Relaxed crystal structures

NaPd2S3 (P-3m1), relaxed in r2SCAN:
{"group": "P-3m1", "cell": {"a": 7, "c": 5.774}, "sites": [["Na", "2d", "1/3", "2/3", 0.4124], ["Pd", "1a", 0, 0, 0], ["Pd", "3e", 0.5, 0, 0], ["S", "6i", 0.1703, 0.8297, 0.7896]]}
